Relaxed structures from a DFT study of these cases:
- the reaction O-H* + Hf(NEtMe)4 → O-Hf(NEtMe)3* + HNEtMe (Hf(NEtMe)4 = tetrakis(ethylmethylamido)hafnium) at a full inhibitor layer of (dimethylamino)trimethylsilane (bound by SiMe3(NMe2) + H* → SiC3H9* + C2H7N; 2.5 per nm²), less one molecule per cell, on amorphous HfO2 with 6.7 OH per nm²
- the reaction Hf(NEtMe)4 → HfC12H32N4(H)* (in which the surface's O-H bond parts, with what it took from the surface in brackets; Hf(NEtMe)4 = tetrakis(ethylmethylamido)hafnium) at a full inhibitor layer of (dimethylamino)trimethylsilane (bound by SiMe3(NMe2) + H* → SiC3H9* + C2H7N; 2.5 per nm²), less one molecule per cell, on amorphous HfO2 with 6.7 OH per nm²
- tetrakis(ethylmethylamido)hafnium adsorbed on a full inhibitor layer of (dimethylamino)trimethylsilane (bound by SiMe3(NMe2) + H* → SiC3H9* + C2H7N; 2.5 per nm²), less one molecule per cell, on amorphous HfO2 with 6.7 OH per nm²
- the reaction O-[C3H9Si]* + Hf(NEtMe)4 → O-Hf(NEtMe)3* + [C3H9Si]NEtMe (Hf(NEtMe)4 = tetrakis(ethylmethylamido)hafnium) at a full inhibitor layer of (dimethylamino)trimethylsilane (bound by SiMe3(NMe2) + H* → SiC3H9* + C2H7N; 2.5 per nm²), less one molecule per cell, on amorphous HfO2 with 6.7 OH per nm²
- the reaction O-[C3H9Si]* + Hf(NEtMe)4 → O-Hf(NEtMe)3* + [C3H9Si]NEtMe (Hf(NEtMe)4 = tetrakis(ethylmethylamido)hafnium) at a full inhibitor layer of (dimethylamino)trimethylsilane (bound by SiMe3(NMe2) + H* → SiC3H9* + C2H7N; 2.5 per nm²) on amorphous HfO2 with 6.7 OH per nm²
- the reaction Hf(NEtMe)4 → HfC12H32N4(H)* (in which the surface's O-H bond parts, with what it took from the surface in brackets; Hf(NEtMe)4 = tetrakis(ethylmethylamido)hafnium) at a full inhibitor layer of (dimethylamino)trimethylsilane (bound by SiMe3(NMe2) + H* → SiC3H9* + C2H7N; 2.5 per nm²) on amorphous HfO2 with 6.7 OH per nm²
- the reaction O-H* + Hf(NEtMe)4 → O-Hf(NEtMe)3* + HNEtMe (Hf(NEtMe)4 = tetrakis(ethylmethylamido)hafnium) at a full inhibitor layer of (dimethylamino)trimethylsilane (bound by SiMe3(NMe2) + H* → SiC3H9* + C2H7N; 2.5 per nm²) on amorphous HfO2 with 6.7 OH per nm²
- tetrakis(ethylmethylamido)hafnium adsorbed on a full inhibitor layer of (dimethylamino)trimethylsilane (bound by SiMe3(NMe2) + H* → SiC3H9* + C2H7N; 2.5 per nm²) on amorphous HfO2 with 6.7 OH per nm²

They can include metastable forms and reference structures, such as a clean host or a free molecule. Learned potentials proposed many of the starting structures, and made any amorphous part.

A slab (C6H30Hf28O63Si2), relaxed in r2SCAN+rVV10 with the first 49 atoms held:
129
Lattice="11.0452 0 0 -0.3012 10.8186 0 0 0 30" pbc="T T F"
H 3.936 6.808 6
O 4.147 7.473 6.655
H 0.503 1.544 7.021
H 2.618 3.776 7.005
O 1.034 0.885 7.479
O 1.971 3.436 7.627
H 6.892 8.544 7.691
O 1.544 9.102 7.87
O 9.528 8.735 8.066
Hf 3.057 7.979 8.209
H 4.377 10.627 8.22
O 2.018 6.307 8.3
O 4.565 9.685 8.312
O 6.901 8.257 8.61
Hf -0.088 9.996 8.559
O 10.165 4.413 8.75
Hf 2.333 1.742 8.914
O 4.261 1.958 8.916
Hf 1.026 4.792 8.981
H 6.879 6.044 8.958
O 9.872 0.572 9.287
O 6.962 5.309 9.578
O 7.571 2.533 9.751
Hf 8.725 8.243 9.782
O 1.72 0.124 9.932
Hf 5.617 9.168 10.042
O 1.548 3.061 10.13
Hf 8.717 4.309 10.109
O 3.958 7.954 10.117
Hf 5.618 2.347 10.356
O 9.403 6.454 10.389
O 10.53 9.066 10.431
O 5.564 0.263 10.567
Hf 8.797 1.012 10.78
O 7.66 9.826 10.836
O 0.983 5.385 10.872
O 5.046 4.194 10.951
O 6.887 7.56 10.973
O 9.74 2.813 11.216
Hf 6.206 5.764 11.69
O 1.466 8.172 11.661
Hf 0.733 10.249 11.7
Hf -0.152 6.857 11.828
Hf 0.517 3.438 11.92
O 7.726 4.499 11.956
O 4.279 2.079 12.061
O 6.846 1.814 12.203
Hf 3.387 7.977 12.179
O 5.192 9.052 12.168
O 9.968 0.18 12.262
O 0.998 1.493 12.353
O 4.18 6.124 12.352
Hf 5.158 0.299 12.63
O 10.286 5.042 12.597
O 2.785 10.191 12.554
Hf 7.38 8.691 12.749
Hf 4.043 3.955 12.826
O 9.407 8.105 12.797
O 2.071 4.008 13.149
O 6.753 6.889 13.472
O 6.71 10.467 13.475
Hf 7.481 3.154 13.588
O 5.807 4.32 13.625
O 0.444 9.915 13.73
O 0.39 6.877 13.915
Hf 10.786 1.072 13.994
O -0.053 3.162 14.213
O 3.003 8.11 14.24
O 8.859 1.751 14.279
O 4.482 0.04 14.534
Hf 10.246 5.156 14.582
Hf 10.151 8.616 14.744
O 3.864 2.779 14.823
O 8.298 4.707 14.841
Hf 2.249 10.085 14.755
O 7.926 8.763 14.859
O 6.533 1.891 15.019
H 5.738 4.952 14.988
Hf 7.888 0.16 15.134
O 1.557 1.23 15.082
Hf 1.879 3.346 15.11
O 3.209 5.217 15.14
Hf 7.469 6.671 15.384
Hf 1.912 6.818 15.371
O 9.608 10.531 15.395
O 9.495 6.849 15.618
O 0.762 5.043 15.824
Hf 4.84 1.445 15.939
O 5.841 5.409 15.9
O 0.984 8.642 15.861
O 6.498 0.032 16.708
O 3.094 10.784 16.692
Hf 4.173 4.868 16.947
H 5.968 9.982 17.064
O 2.557 3.451 17.166
O 2.959 6.645 17.184
O 6.962 7.447 17.166
H 10.481 2.931 17.267
H 2.755 0.097 17.397
H 0.235 1.355 17.403
O 5.164 2.967 17.396
H 7.603 8.025 17.589
H 6.053 3.097 17.743
C 0.034 2.294 17.927
H 3.003 7.133 18.008
Si 1.591 3.158 18.498
H 7.714 5.3 18.547
H 0.641 5.43 18.637
H 10.455 2.065 18.796
O 4.672 5.401 18.775
H 2.694 1.056 19.31
C 1.159 4.765 19.331
H 7.363 3.79 19.422
C 7.397 4.881 19.506
H 6.137 7.967 19.534
C 2.556 2.078 19.673
H 2.057 5.272 19.694
H 3.548 2.506 19.833
Si 5.732 5.586 20.003
H 0.504 4.585 20.188
H 8.17 5.114 20.243
C 5.879 7.398 20.429
H 2.057 2.013 20.643
H 4.931 7.782 20.815
H 6.642 7.58 21.19
H 5.083 3.574 21.316
C 5.106 4.651 21.498
H 4.094 4.964 21.767
H 5.747 4.824 22.367

A slab (C18H62Hf29N4O63Si2), relaxed in r2SCAN+rVV10 with the first 49 atoms held:
178
Lattice="11.0452 0 0 -0.3012 10.8186 0 0 0 32.5" pbc="T T F"
H 3.936 6.808 6
O 4.147 7.473 6.655
H 0.503 1.544 7.021
H 2.618 3.776 7.005
O 1.034 0.885 7.479
O 1.971 3.436 7.627
H 6.892 8.544 7.691
O 1.544 9.102 7.869
O 9.528 8.735 8.066
Hf 3.057 7.979 8.209
H 4.377 10.627 8.22
O 2.018 6.307 8.3
O 4.565 9.685 8.312
O 6.901 8.257 8.61
Hf -0.088 9.996 8.559
O 10.165 4.413 8.75
Hf 2.333 1.742 8.914
O 4.261 1.958 8.916
Hf 1.026 4.792 8.981
H 6.879 6.044 8.958
O 9.872 0.572 9.287
O 6.962 5.309 9.578
O 7.571 2.533 9.751
Hf 8.725 8.243 9.782
O 1.72 0.124 9.932
Hf 5.617 9.168 10.042
O 1.548 3.061 10.13
Hf 8.717 4.309 10.109
O 3.958 7.954 10.117
Hf 5.618 2.347 10.356
O 9.403 6.454 10.389
O 10.53 9.066 10.431
O 5.564 0.263 10.567
Hf 8.797 1.012 10.78
O 7.66 9.826 10.836
O 0.983 5.385 10.872
O 5.046 4.194 10.951
O 6.887 7.56 10.973
O 9.74 2.813 11.216
Hf 6.206 5.764 11.69
O 1.466 8.172 11.661
Hf 0.733 10.249 11.7
Hf -0.152 6.857 11.828
Hf 0.517 3.438 11.92
O 7.726 4.499 11.956
O 4.279 2.079 12.061
O 6.846 1.814 12.203
Hf 3.387 7.977 12.179
O 5.192 9.052 12.168
O 9.953 0.19 12.254
O 0.999 1.492 12.36
O 4.185 6.124 12.361
O 2.762 10.161 12.531
Hf 5.222 0.315 12.633
O 10.261 5.046 12.571
Hf 4.043 3.953 12.834
O 9.389 8.11 12.794
Hf 7.353 8.678 12.784
O 2.062 4.029 13.142
O 6.773 6.876 13.518
Hf 7.455 3.147 13.626
O 6.716 10.45 13.563
O 5.796 4.32 13.666
O 0.433 9.908 13.711
O 0.396 6.865 13.882
Hf 10.729 1.069 13.975
O 10.951 3.161 14.152
O 3.013 8.109 14.252
O 8.823 1.749 14.4
O 4.402 0.077 14.463
Hf 10.215 5.137 14.544
Hf 10.141 8.601 14.697
Hf 2.229 10.06 14.702
O 3.802 2.784 14.789
O 8.277 4.707 14.891
O 7.909 8.725 14.92
O 6.479 1.886 15.016
O 1.461 1.245 15.119
Hf 1.836 3.314 15.069
H 5.721 5.056 15.067
O 3.222 5.222 15.141
Hf 7.867 0.124 15.289
Hf 1.894 6.792 15.333
O 9.602 10.488 15.299
Hf 7.507 6.709 15.496
O 9.54 6.827 15.596
O 0.759 5.024 15.753
O 0.971 8.617 15.834
Hf 4.77 1.416 15.902
O 5.814 5.49 15.987
O 5.898 10.751 16.545
O 2.988 10.806 16.646
Hf 4.103 4.819 16.943
H 10.475 2.785 17
H 2.575 0.25 17.233
O 2.506 3.4 17.178
O 2.774 6.491 17.227
O 5.184 2.974 17.329
H 5.838 10.142 17.323
H 10.544 0.604 17.407
H 6.133 3.141 17.37
O 7.407 7.438 17.379
H 10.64 7.753 17.467
H 5.089 7.696 17.567
H 8.425 1.943 17.749
H 10.548 4.393 17.714
H 3.878 8.985 17.74
H 10.197 9.715 17.685
C 10.749 3.337 17.903
N 8.323 10.668 17.942
C 9.785 10.661 18.043
H 2.775 6.962 18.063
H 7.004 1.104 18.341
H 0.268 6.361 18.26
C 4.629 8.386 18.27
C 8.087 1.139 18.426
C -0.16 7.354 18.445
H 1.527 8.66 18.356
Si 1.475 3.14 18.459
H 1.438 0.618 18.575
H 10.095 3.002 18.708
H 9.058 6.552 18.675
Hf 7.682 8.81 18.779
O 4.451 5.217 18.865
N 5.657 9.224 18.862
H 4.992 0.27 18.987
H 4.131 7.784 19.04
H 10.439 0.002 19.068
C 0.873 8.238 19.121
C 1.827 1.446 19.168
H 7.413 4.797 19.161
N 9.617 7.228 19.199
H 2.905 1.314 19.292
H 1.731 5.368 19.594
H 0.411 9.075 19.646
C 5.073 10.303 19.664
C 8.433 1.526 19.863
H 5.434 2.372 19.851
C 1.68 4.321 19.886
H 1.483 7.697 19.85
H 7.116 6.306 20.021
H 3.031 9.642 20.034
H 9.507 1.566 20.051
H 8.021 2.512 20.084
C 6.997 5.222 20.081
H 1.375 1.352 20.161
Si 5.186 4.812 20.258
H 5.871 10.76 20.252
H 2.562 4.095 20.477
H 0.81 4.189 20.537
H 10.194 5.613 20.456
C 9.867 6.654 20.532
H 8.004 0.808 20.563
C 3.926 9.917 20.592
C 5.073 2.987 20.676
H 9.799 9.677 20.774
H 4.06 2.658 20.916
H 7.587 4.864 20.928
N 7.81 8.992 20.872
H 10.649 7.223 21.03
H 8.97 6.71 21.138
H 3.671 10.776 21.218
H 6.01 8.085 21.316
H 4.19 9.091 21.252
H 4.186 6.794 21.377
C 9.013 9.486 21.511
H 5.696 2.776 21.551
C 4.459 5.783 21.689
C 6.883 8.46 21.851
H 8.855 10.433 22.046
H 3.559 5.312 22.089
H 9.421 8.772 22.244
H 7.325 7.584 22.367
H 5.176 5.874 22.51
H 6.037 10.362 22.484
C 6.434 9.447 22.929
H 5.649 9 23.544
H 7.254 9.721 23.594

A slab (C15H53Hf29N3O63Si2), relaxed in r2SCAN+rVV10 with the first 49 atoms held:
165
Lattice="11.0452 0 0 -0.3012 10.8186 0 0 0 32.5" pbc="T T F"
H 3.936 6.808 6
O 4.147 7.473 6.655
H 0.503 1.544 7.021
H 2.618 3.776 7.005
O 1.034 0.885 7.479
O 1.971 3.436 7.627
H 6.892 8.544 7.691
O 1.544 9.102 7.869
O 9.528 8.735 8.066
Hf 3.057 7.979 8.209
H 4.377 10.627 8.22
O 2.018 6.307 8.3
O 4.565 9.685 8.312
O 6.901 8.257 8.61
Hf -0.088 9.996 8.559
O 10.165 4.413 8.75
Hf 2.333 1.742 8.914
O 4.261 1.958 8.916
Hf 1.026 4.792 8.981
H 6.879 6.044 8.958
O 9.872 0.572 9.287
O 6.962 5.309 9.578
O 7.571 2.533 9.751
Hf 8.725 8.243 9.782
O 1.72 0.124 9.932
Hf 5.617 9.168 10.042
O 1.548 3.061 10.13
Hf 8.717 4.309 10.109
O 3.958 7.954 10.117
Hf 5.618 2.347 10.356
O 9.403 6.454 10.389
O 10.53 9.066 10.431
O 5.564 0.263 10.567
Hf 8.797 1.012 10.78
O 7.66 9.826 10.836
O 0.983 5.385 10.872
O 5.046 4.194 10.951
O 6.887 7.56 10.973
O 9.74 2.813 11.216
Hf 6.206 5.764 11.69
O 1.466 8.172 11.661
Hf 0.733 10.249 11.7
Hf -0.152 6.857 11.828
Hf 0.517 3.438 11.92
O 7.726 4.499 11.956
O 4.279 2.079 12.061
O 6.846 1.814 12.203
Hf 3.387 7.977 12.179
O 5.192 9.052 12.168
O 9.977 0.181 12.236
O 1.007 1.497 12.345
O 4.184 6.119 12.355
O 2.788 10.175 12.537
Hf 5.183 0.291 12.629
O 10.276 5.047 12.584
Hf 4.04 3.96 12.814
O 9.392 8.102 12.774
Hf 7.361 8.712 12.771
O 2.072 3.999 13.149
O 6.738 6.895 13.498
Hf 7.473 3.137 13.617
O 6.677 10.457 13.559
O 5.793 4.273 13.65
O 0.454 9.903 13.707
O 0.375 6.89 13.9
Hf 10.767 1.077 13.961
O -0.08 3.171 14.186
O 8.844 1.738 14.308
O 3.017 8.125 14.252
O 4.426 0.081 14.511
Hf 10.208 5.154 14.561
Hf 10.14 8.583 14.7
Hf 2.217 10.084 14.739
O 8.273 4.69 14.841
O 3.84 2.8 14.887
O 7.952 8.751 14.86
H 5.749 4.897 15.039
O 1.507 1.253 15.091
Hf 1.839 3.352 15.102
O 3.215 5.237 15.123
O 6.567 1.873 15.184
Hf 7.94 0.142 15.269
O 9.644 10.499 15.262
Hf 7.433 6.689 15.421
Hf 1.898 6.819 15.356
O 9.473 6.83 15.62
O 0.756 5.066 15.756
Hf 4.797 1.443 15.941
O 5.84 5.352 15.947
O 0.974 8.635 15.851
H 5.321 9.732 16.026
O 5.889 10.359 16.495
O 3.022 10.815 16.676
Hf 4.12 4.833 16.937
H 10.381 2.93 16.994
O 6.884 7.616 17.083
O 2.42 3.517 17.197
O 2.848 6.56 17.209
H 2.668 0.177 17.356
H 10.469 0.851 17.511
O 5.037 2.913 17.468
H 10.042 9.927 17.529
N 8.475 0.091 17.61
H 10.331 4.55 17.705
H 8.073 2.181 17.775
H 5.936 3.064 17.783
C 9.907 0.016 17.939
C 10.612 3.512 17.891
H 2.802 6.995 18.062
H 9.443 7.531 18.076
H 6.753 1.113 18.236
Hf 6.96 9.168 18.247
C 7.842 1.242 18.303
H 4.64 7.868 18.266
H 3.458 9.18 18.417
Si 1.345 3.436 18.474
H 9.972 3.135 18.691
H 7.534 4.215 18.687
H 1.406 0.96 18.756
O 4.674 5.395 18.752
H 7.647 5.935 19.029
C 4.239 8.619 18.952
H 9.77 10.81 19.019
C 9.53 7.781 19.139
H 1.139 5.782 19.21
H 10.459 8.358 19.259
C 1.674 1.828 19.365
N 5.31 9.493 19.399
H 4.49 0.441 19.522
C 7.381 4.97 19.467
H 2.729 1.748 19.641
N 8.349 8.488 19.607
C 1.529 4.865 19.659
H 9.664 6.832 19.683
C 8.196 1.409 19.781
H 3.775 8.057 19.776
H 9.226 1.732 19.926
H 2.557 5.045 19.974
H 5.059 2.644 20.129
Si 5.609 5.078 20.053
H 7.544 2.159 20.231
C 4.825 10.622 20.165
H 8.072 0.473 20.331
H 1.086 1.758 20.285
H 8.086 4.753 20.274
H 5.975 0.418 20.466
H 0.927 4.658 20.549
C 5.06 3.469 20.845
H 5.73 7.401 20.929
C 8.319 8.59 21.056
H 4.045 3.559 21.242
H 3.095 9.752 21.169
C 5.446 6.425 21.331
H 7.388 9.089 21.347
H 9.613 10.33 21.286
C 4.032 10.254 21.415
H 8.271 7.577 21.494
H 10.443 8.789 21.509
H 5.712 3.195 21.68
H 4.417 6.494 21.695
C 9.506 9.32 21.686
H 4.086 0.338 21.978
H 4.615 9.59 22.058
H 6.087 6.218 22.194
H 9.37 9.395 22.767

A slab (C6H30Hf28O63Si2), relaxed in r2SCAN+rVV10 with the first 49 atoms held:
129
Lattice="11.0452 0 0 -0.3012 10.8186 0 0 0 30" pbc="T T F"
H 3.936 6.808 6
O 4.147 7.473 6.655
H 0.503 1.544 7.021
H 2.618 3.776 7.005
O 1.034 0.885 7.479
O 1.971 3.436 7.627
H 6.892 8.544 7.691
O 1.544 9.102 7.87
O 9.528 8.735 8.066
Hf 3.057 7.979 8.209
H 4.377 10.627 8.22
O 2.018 6.307 8.3
O 4.565 9.685 8.312
O 6.901 8.257 8.61
Hf -0.088 9.996 8.559
O 10.165 4.413 8.75
Hf 2.333 1.742 8.914
O 4.261 1.958 8.916
Hf 1.026 4.792 8.981
H 6.879 6.044 8.958
O 9.872 0.572 9.287
O 6.962 5.309 9.578
O 7.571 2.533 9.751
Hf 8.725 8.243 9.782
O 1.72 0.124 9.932
Hf 5.617 9.168 10.042
O 1.548 3.061 10.13
Hf 8.717 4.309 10.109
O 3.958 7.954 10.117
Hf 5.618 2.347 10.356
O 9.403 6.454 10.389
O 10.53 9.066 10.431
O 5.564 0.263 10.567
Hf 8.797 1.012 10.78
O 7.66 9.826 10.836
O 0.983 5.385 10.872
O 5.046 4.194 10.951
O 6.887 7.56 10.973
O 9.74 2.813 11.216
Hf 6.206 5.764 11.69
O 1.466 8.172 11.661
Hf 0.733 10.249 11.7
Hf -0.152 6.857 11.828
Hf 0.517 3.438 11.92
O 7.726 4.499 11.956
O 4.279 2.079 12.061
O 6.846 1.814 12.203
Hf 3.387 7.977 12.179
O 5.192 9.052 12.168
O 9.96 0.168 12.263
O 0.986 1.482 12.342
O 4.177 6.114 12.34
O 2.792 10.178 12.546
Hf 5.161 0.299 12.63
O 10.295 5.041 12.596
Hf 7.388 8.703 12.741
Hf 4.038 3.984 12.794
O 9.406 8.097 12.787
O 2.088 3.912 13.156
O 6.745 6.89 13.47
O 6.697 10.465 13.484
Hf 7.49 3.136 13.602
O 5.795 4.278 13.608
O 0.448 9.908 13.73
O 0.378 6.885 13.921
Hf 10.792 1.068 13.992
O -0.065 3.162 14.221
O 3.005 8.109 14.24
O 8.866 1.736 14.263
O 4.443 0.114 14.523
Hf 10.222 5.163 14.58
O 8.281 4.703 14.811
Hf 10.151 8.602 14.75
O 7.949 8.774 14.83
Hf 2.249 10.08 14.754
H 5.796 4.878 14.931
Hf 7.913 0.141 15.139
O 1.574 1.234 15.071
O 6.563 1.879 15.072
O 3.913 2.858 15.144
Hf 1.862 3.341 15.145
O 3.198 5.21 15.054
Hf 7.413 6.704 15.37
Hf 1.916 6.81 15.382
O 9.631 10.529 15.399
O 9.45 6.848 15.628
O 0.748 5.061 15.807
O 5.874 5.32 15.855
O 0.989 8.627 15.869
Hf 4.91 1.355 16.031
O 3.11 10.699 16.696
O 6.229 10.729 16.69
Hf 4.181 4.708 16.82
O 6.569 7.726 16.889
H 6.12 9.795 16.957
H 10.292 3.046 17.227
O 2.404 3.537 17.221
O 2.994 6.513 17.163
H 0.091 1.49 17.365
H 5.932 7.245 17.433
H 2.511 10.743 17.445
O 5.033 2.81 17.56
C 10.894 2.418 17.893
H 7.639 4.1 17.891
H 3.105 6.971 17.998
H 8.228 5.745 18.149
H 5.569 2.845 18.355
Si 1.381 3.301 18.504
O 4.971 5.459 18.515
H 0.447 5.589 18.574
H 10.255 2.154 18.741
C 7.801 4.87 18.651
H 2.554 1.262 19.323
H 8.564 4.504 19.343
C 0.936 4.929 19.293
Si 6.224 5.336 19.558
C 2.274 2.23 19.745
H 1.828 5.433 19.672
H 6.714 7.753 19.708
H 3.193 2.717 20.079
H 0.259 4.778 20.138
H 5.777 3.003 20.436
C 6.489 6.964 20.43
H 1.657 2.041 20.627
C 5.825 4.02 20.837
H 5.606 7.263 20.999
H 7.331 6.903 21.125
H 4.857 4.226 21.302
H 6.575 4.008 21.632

A slab (C18H62Hf29N4O63Si2), relaxed in r2SCAN+rVV10 with the first 49 atoms held:
178
Lattice="11.0452 0 0 -0.3012 10.8186 0 0 0 32.5" pbc="T T F"
H 3.936 6.808 6
O 4.147 7.473 6.655
H 0.503 1.544 7.021
H 2.618 3.776 7.005
O 1.034 0.885 7.479
O 1.971 3.436 7.627
H 6.892 8.544 7.691
O 1.544 9.102 7.869
O 9.528 8.735 8.066
Hf 3.057 7.979 8.209
H 4.377 10.627 8.22
O 2.018 6.307 8.3
O 4.565 9.685 8.312
O 6.901 8.257 8.61
Hf -0.088 9.996 8.559
O 10.165 4.413 8.75
Hf 2.333 1.742 8.914
O 4.261 1.958 8.916
Hf 1.026 4.792 8.981
H 6.879 6.044 8.958
O 9.872 0.572 9.287
O 6.962 5.309 9.578
O 7.571 2.533 9.751
Hf 8.725 8.243 9.782
O 1.72 0.124 9.932
Hf 5.617 9.168 10.042
O 1.548 3.061 10.13
Hf 8.717 4.309 10.109
O 3.958 7.954 10.117
Hf 5.618 2.347 10.356
O 9.403 6.454 10.389
O 10.53 9.066 10.431
O 5.564 0.263 10.567
Hf 8.797 1.012 10.78
O 7.66 9.826 10.836
O 0.983 5.385 10.872
O 5.046 4.194 10.951
O 6.887 7.56 10.973
O 9.74 2.813 11.216
Hf 6.206 5.764 11.69
O 1.466 8.172 11.661
Hf 0.733 10.249 11.7
Hf -0.152 6.857 11.828
Hf 0.517 3.438 11.92
O 7.726 4.499 11.956
O 4.279 2.079 12.061
O 6.846 1.814 12.203
Hf 3.387 7.977 12.179
O 5.192 9.052 12.168
O 9.974 0.176 12.263
O 1.005 1.496 12.365
O 4.189 6.127 12.359
O 2.782 10.191 12.549
Hf 5.143 0.297 12.642
O 10.284 5.044 12.595
Hf 7.393 8.704 12.729
Hf 4.04 3.951 12.84
O 9.413 8.103 12.789
O 2.063 4.028 13.139
O 6.719 10.47 13.448
O 6.764 6.893 13.469
Hf 7.486 3.151 13.591
O 5.809 4.306 13.643
O 0.456 9.918 13.738
O 0.379 6.889 13.92
Hf 10.797 1.074 14.003
O -0.054 3.173 14.219
O 3.01 8.106 14.234
O 8.874 1.754 14.274
O 4.19 10.81 14.541
Hf 10.231 5.174 14.576
Hf 10.171 8.606 14.741
O 3.829 2.728 14.778
O 8.289 4.722 14.824
O 7.953 8.781 14.828
Hf 2.27 10.077 14.763
O 6.564 1.867 15.041
H 5.801 4.926 15.002
Hf 7.895 0.155 15.107
O 1.534 1.23 15.126
Hf 1.872 3.354 15.103
O 3.243 5.159 15.134
Hf 7.433 6.728 15.358
Hf 1.959 6.785 15.369
O 9.621 10.536 15.414
O 9.463 6.862 15.648
O 0.754 5.073 15.808
O 5.893 5.392 15.916
O 0.997 8.613 15.872
Hf 4.845 1.478 15.961
O 3.377 0.003 16.723
O 6.247 10.685 16.71
H 6.104 9.718 16.808
Hf 4.25 4.707 16.942
O 6.604 7.773 16.915
O 3.022 6.632 17.149
O 2.429 3.564 17.175
H 2.671 0.293 17.31
O 5.014 2.893 17.34
H 5.877 7.313 17.346
H 0.138 1.728 17.361
H 10.248 3.225 17.545
H 9.076 9.225 17.467
H 8.566 1.544 17.778
H 0.243 10.298 17.837
H 7.11 2.593 17.878
C -0.071 2.567 18.033
H 2.994 7.134 17.965
C 7.834 1.999 18.446
H 0.48 5.757 18.357
H 6.741 0.323 18.471
Si 1.462 3.506 18.501
C 9.067 9.019 18.542
H 0.691 8.044 18.737
H 9.45 8.006 18.708
O 4.731 5.392 18.752
H 8.005 8.998 18.841
H 10.521 2.159 18.939
C 0.171 10.141 18.924
H 7.776 6.291 18.992
H 2.053 9.114 19.035
H 8.368 2.658 19.135
C 0.967 5.184 19.148
N 7.139 0.932 19.209
C 1.007 8.924 19.295
N 9.81 10.033 19.285
H 0.871 0.212 19.42
H 7.492 4.595 19.364
H 5.524 8.309 19.359
H 2.707 1.608 19.504
H 5.536 2.273 19.458
H 1.827 5.751 19.514
H 4.273 10.817 19.562
C 2.434 2.616 19.823
C 7.379 5.61 19.75
C 6.04 1.494 20.042
H 3.362 3.164 20.008
H 0.259 5.073 19.975
Si 5.555 5.923 20.034
C 5.21 7.75 20.246
Hf 8.827 0.163 20.45
C 5.077 0.401 20.447
H 4.138 7.925 20.386
H 0.942 8.709 20.366
H 9.309 3.485 20.703
H 7.986 5.704 20.653
H 1.886 2.545 20.766
H 6.497 1.975 20.921
H 5.286 10.395 20.943
H 4.315 0.798 21.118
H 8.805 7.886 21.084
H 5.731 8.181 21.104
N 9.812 1.605 21.476
H 5.219 3.962 21.538
C 9.74 3.051 21.611
C 5.01 5.034 21.593
H 10.76 3.456 21.679
H 3.935 5.15 21.757
N 7.93 9.632 21.833
C 8.37 8.263 22.01
H 0.772 1.368 22.119
H 7.532 7.603 22.279
H 10.522 10.737 22.257
C 10.809 1.01 22.361
H 5.526 5.428 22.473
H 7.122 0.349 22.708
H 7.881 3.207 22.715
C 8.925 3.516 22.814
H 9.13 8.164 22.798
H 8.947 4.605 22.897
C 7.119 10.134 22.937
H 6.18 9.559 22.995
H 10.618 1.227 23.42
H 9.315 3.101 23.746
C 7.795 10.117 24.304
H 8.725 10.686 24.286
H 8.023 9.099 24.623
H 7.136 10.558 25.054
